Relaxed structures from a DFT study of atomic N adsorbed on Co/Si-terminated CoSi(100) precovered with 15.4 Si per nm²

They can include metastable forms and reference structures, such as a clean host or a free molecule. Learned potentials proposed many of the starting structures, and made any amorphous part.

A slab (Co48NSi66), relaxed in rev-vdW-DF2 with the first 48 atoms held:
115
Lattice="12.4992 0 0 -3.1248 9.3744 0 0 0 22.5" pbc="T T F"
Co 0 2.219 6
Co 6.25 2.219 6
Co 3.125 5.344 6
Co 9.374 5.344 6
Co 0 8.469 6
Co 6.25 8.469 6
Si 0.983 0 6.055
Si 7.232 0 6.055
Si 4.107 3.125 6.055
Si 10.357 3.125 6.055
Si 0.983 6.25 6.055
Si 7.232 6.25 6.055
Si 4.687 0.58 6.874
Si 10.937 0.58 6.874
Co 2.468 1.562 6.929
Co 8.718 1.562 6.929
Si 1.562 3.704 6.874
Si 7.812 3.704 6.874
Co -0.657 4.687 6.929
Co 5.593 4.687 6.929
Si -1.562 6.829 6.874
Si 4.687 6.829 6.874
Co 2.468 7.812 6.929
Co 8.718 7.812 6.929
Co 4.687 2.468 8.21
Co 10.937 2.468 8.21
Co 1.562 5.593 8.21
Co 7.812 5.593 8.21
Co -1.562 8.718 8.21
Co 4.687 8.718 8.21
Si 0.58 1.562 8.264
Si 6.829 1.562 8.264
Si 3.704 4.687 8.264
Si 9.954 4.687 8.264
Si 0.58 7.812 8.264
Si 6.829 7.812 8.264
Co 5.344 0 9.139
Co 11.594 0 9.139
Si 3.125 0.983 9.084
Si 9.374 0.983 9.084
Co 2.219 3.125 9.139
Co 8.469 3.125 9.139
Si 0 4.107 9.084
Si 6.25 4.107 9.084
Co -0.906 6.25 9.139
Co 5.344 6.25 9.139
Si 3.125 7.232 9.084
Si 9.374 7.232 9.084
Co 0.009 2.21 10.426
Co 6.249 2.216 10.426
Co 3.129 5.337 10.448
Co 9.371 5.342 10.432
Co -0.001 8.457 10.438
Co 6.252 8.453 10.424
Si 0.988 -0.001 10.483
Si 4.109 3.137 10.479
Si 10.361 3.131 10.467
Si 0.989 6.249 10.496
Si 7.239 6.255 10.487
Si 4.111 9.369 10.48
Si 4.687 0.584 11.269
Si 10.94 0.575 11.274
Co 8.718 1.559 11.332
Si 1.571 3.707 11.305
Si 7.816 3.714 11.277
Co -0.649 4.689 11.319
Si -1.552 6.836 11.29
Si 4.706 6.819 11.295
Co 2.485 7.816 11.328
Co 2.474 1.566 11.352
Co 5.603 4.702 11.36
Co 8.731 7.828 11.363
Co 10.963 2.418 12.638
Co 4.689 2.465 12.635
Si 0.6 1.527 12.715
Co 1.621 5.565 12.717
Co 7.829 5.589 12.674
Si 6.852 7.797 12.713
Co -1.571 8.711 12.689
Co 4.725 8.652 12.674
Si 6.833 1.525 12.751
Si 3.741 4.657 12.78
Si 9.967 4.656 12.759
Si 0.596 7.787 12.777
Si 9.332 0.93 13.444
Si -0.027 4.073 13.425
Si 3.137 7.191 13.445
Co 5.314 0.005 13.49
Si 3.153 0.868 13.463
Co 8.446 3.078 13.494
Si 6.301 3.984 13.464
Co -0.935 6.218 13.53
Si 9.406 7.142 13.488
Co 2.145 3.045 13.626
Co 8.383 9.368 13.643
Co 5.416 6.186 13.699
Si 11.525 1.976 14.885
Si 4.335 2.768 14.967
Si 7.71 5.992 15.043
Si 4.966 8.06 15.135
Si -1.674 9.049 15.08
Si 2.031 5.609 15.151
Si 4.313 5.045 15.443
Si 5.967 1.16 15.481
Si 9.094 4.134 15.459
Si 8.274 1.96 15.594
Si -1.177 5.022 15.565
Si -0.306 7.185 15.598
Si 2.571 8.277 15.553
Si 10 0.231 15.728
Si 0.815 3.568 15.691
Si 8.722 8.116 15.81
Si 2.315 1.788 15.856
N 1.391 7.056 16.064
Si 5.879 6.349 16.513

A slab (Co48NSi66), relaxed in rev-vdW-DF2 with the first 48 atoms held:
115
Lattice="12.4992 0 0 -3.1248 9.3744 0 0 0 22.5" pbc="T T F"
Co 0 2.219 6
Co 6.25 2.219 6
Co 3.125 5.344 6
Co 9.374 5.344 6
Co 0 8.469 6
Co 6.25 8.469 6
Si 0.983 0 6.055
Si 7.232 0 6.055
Si 4.107 3.125 6.055
Si 10.357 3.125 6.055
Si 0.983 6.25 6.055
Si 7.232 6.25 6.055
Si 4.687 0.58 6.874
Si 10.937 0.58 6.874
Co 2.468 1.562 6.929
Co 8.718 1.562 6.929
Si 1.562 3.704 6.874
Si 7.812 3.704 6.874
Co -0.657 4.687 6.929
Co 5.593 4.687 6.929
Si -1.562 6.829 6.874
Si 4.687 6.829 6.874
Co 2.468 7.812 6.929
Co 8.718 7.812 6.929
Co 4.687 2.468 8.21
Co 10.937 2.468 8.21
Co 1.562 5.593 8.21
Co 7.812 5.593 8.21
Co -1.562 8.718 8.21
Co 4.687 8.718 8.21
Si 0.58 1.562 8.264
Si 6.829 1.562 8.264
Si 3.704 4.687 8.264
Si 9.954 4.687 8.264
Si 0.58 7.812 8.264
Si 6.829 7.812 8.264
Co 5.344 0 9.139
Co 11.594 0 9.139
Si 3.125 0.983 9.084
Si 9.374 0.983 9.084
Co 2.219 3.125 9.139
Co 8.469 3.125 9.139
Si 0 4.107 9.084
Si 6.25 4.107 9.084
Co -0.906 6.25 9.139
Co 5.344 6.25 9.139
Si 3.125 7.232 9.084
Si 9.374 7.232 9.084
Co -0.006 2.215 10.413
Co 6.248 2.208 10.447
Co 3.141 5.342 10.441
Co 9.357 5.324 10.428
Co 0.011 8.463 10.427
Co 6.245 8.465 10.433
Si 0.999 0.002 10.472
Si 7.234 0.003 10.5
Si 4.119 3.124 10.492
Si 10.342 3.119 10.479
Si 0.989 6.249 10.476
Si 7.23 6.257 10.487
Si 4.7 0.585 11.298
Si 10.943 0.572 11.274
Co 2.51 1.578 11.346
Si 1.56 3.7 11.275
Si 7.801 3.709 11.297
Co -0.67 4.68 11.321
Si -1.569 6.827 11.261
Si 4.707 6.834 11.312
Co 8.736 7.82 11.311
Co 8.712 1.553 11.386
Co 5.587 4.702 11.365
Co 2.481 7.806 11.352
Si 0.616 1.582 12.644
Co 1.595 5.52 12.647
Co -1.528 8.703 12.633
Co 10.926 2.396 12.657
Co 7.79 5.622 12.668
Si 6.892 7.857 12.741
Co 4.729 8.675 12.712
Si 6.826 1.508 12.802
Co 4.702 2.452 12.758
Si 3.726 4.649 12.763
Si 9.918 4.624 12.772
Si 0.57 7.744 12.773
Si -0.085 4.051 13.443
Si 9.404 7.142 13.437
Si 3.147 0.891 13.48
Si 6.273 4.05 13.477
Co -0.986 6.176 13.46
Si 3.119 7.144 13.471
Co 2.152 9.262 13.521
Co 8.61 9.37 13.536
Si 9.368 0.936 13.583
Co 2.066 3.112 13.623
Co 8.386 3.093 13.556
Co 5.332 6.262 13.727
Si 11.419 1.837 14.889
Si 2.133 5.249 14.967
Si 7.65 6.233 15.047
Si -1.906 9.248 15.018
Si 5.092 8.419 15.081
Si 4.771 2.581 15.164
Si -0.637 7.296 15.406
Si 8.988 4.372 15.486
Si 4.436 4.931 15.466
Si 1.679 7.782 15.467
Si 6.219 0.177 15.592
Si -1.185 5.039 15.575
Si 2.498 1.839 15.713
Si 7.871 2.388 15.745
Si 0.688 3.385 15.718
Si 8.402 8.449 15.711
Si 9.618 0.781 16.056
N 6.185 1.882 16.064
Si 5.746 6.578 16.442

A slab (Co48NSi66), relaxed in rev-vdW-DF2 with the first 48 atoms held:
115
Lattice="12.4992 0 0 -3.1248 9.3744 0 0 0 22.5" pbc="T T F"
Co 0 2.219 6
Co 6.25 2.219 6
Co 3.125 5.344 6
Co 9.374 5.344 6
Co 0 8.469 6
Co 6.25 8.469 6
Si 0.983 0 6.055
Si 7.232 0 6.055
Si 4.107 3.125 6.055
Si 10.357 3.125 6.055
Si 0.983 6.25 6.055
Si 7.232 6.25 6.055
Si 4.687 0.58 6.874
Si 10.937 0.58 6.874
Co 2.468 1.562 6.929
Co 8.718 1.562 6.929
Si 1.562 3.704 6.874
Si 7.812 3.704 6.874
Co -0.657 4.687 6.929
Co 5.593 4.687 6.929
Si -1.562 6.829 6.874
Si 4.687 6.829 6.874
Co 2.468 7.812 6.929
Co 8.718 7.812 6.929
Co 4.687 2.468 8.21
Co 10.937 2.468 8.21
Co 1.562 5.593 8.21
Co 7.812 5.593 8.21
Co -1.562 8.718 8.21
Co 4.687 8.718 8.21
Si 0.58 1.562 8.264
Si 6.829 1.562 8.264
Si 3.704 4.687 8.264
Si 9.954 4.687 8.264
Si 0.58 7.812 8.264
Si 6.829 7.812 8.264
Co 5.344 0 9.139
Co 11.594 0 9.139
Si 3.125 0.983 9.084
Si 9.374 0.983 9.084
Co 2.219 3.125 9.139
Co 8.469 3.125 9.139
Si 0 4.107 9.084
Si 6.25 4.107 9.084
Co -0.906 6.25 9.139
Co 5.344 6.25 9.139
Si 3.125 7.232 9.084
Si 9.374 7.232 9.084
Co -0.018 2.209 10.443
Co 6.253 2.212 10.43
Co 3.147 5.334 10.43
Co 9.367 5.323 10.445
Co -0.008 8.468 10.421
Co 6.264 8.461 10.432
Si 0.978 0.013 10.485
Si 4.115 3.131 10.471
Si 10.352 3.117 10.5
Si 7.244 6.248 10.497
Si 0.991 6.258 10.459
Si 4.118 9.373 10.472
Si 4.679 0.593 11.263
Si 10.953 0.58 11.317
Si 1.561 3.702 11.273
Si 7.819 3.694 11.302
Co -0.644 4.696 11.317
Si -1.567 6.838 11.27
Si 4.71 6.818 11.285
Co 2.475 7.818 11.312
Co 8.73 1.541 11.361
Co 2.454 1.59 11.363
Co 5.622 4.7 11.354
Co 8.731 7.813 11.366
Co 4.683 2.477 12.646
Co 1.619 5.549 12.617
Co -1.574 8.72 12.647
Si 3.755 4.662 12.713
Co 7.828 5.571 12.721
Si 0.57 7.791 12.731
Si 6.87 7.792 12.735
Co 4.728 8.636 12.66
Si 6.815 1.502 12.753
Si 0.583 1.558 12.766
Co 10.952 2.45 12.755
Si 9.957 4.638 12.758
Si -0.007 4.09 13.424
Si 3.075 7.194 13.422
Si 3.145 0.89 13.453
Si 9.363 0.866 13.482
Si 6.276 3.997 13.486
Co -0.918 6.228 13.497
Si 9.422 7.117 13.501
Co 2.153 9.341 13.457
Co 8.397 3.011 13.557
Co 2.174 3.127 13.657
Co 5.354 6.228 13.695
Co 8.452 9.314 13.671
Si 2.271 5.273 14.863
Si 4.425 2.766 14.989
Si 4.676 8.254 14.995
Si -1.816 9.175 14.987
Si 11.168 2.636 15.142
Si 7.633 6.082 15.074
Si -0.2 7.46 15.404
Si 5.891 0.972 15.461
Si 4.508 5.058 15.53
Si 8.164 1.708 15.608
Si 8.678 4.024 15.6
Si -0.864 5.254 15.598
Si 2.213 8.103 15.592
Si 10.338 0.52 15.741
Si 0.859 3.466 15.693
Si 2.41 1.746 15.857
Si 8.747 8.111 15.942
N 10.385 4.074 15.951
Si 5.828 6.767 16.462
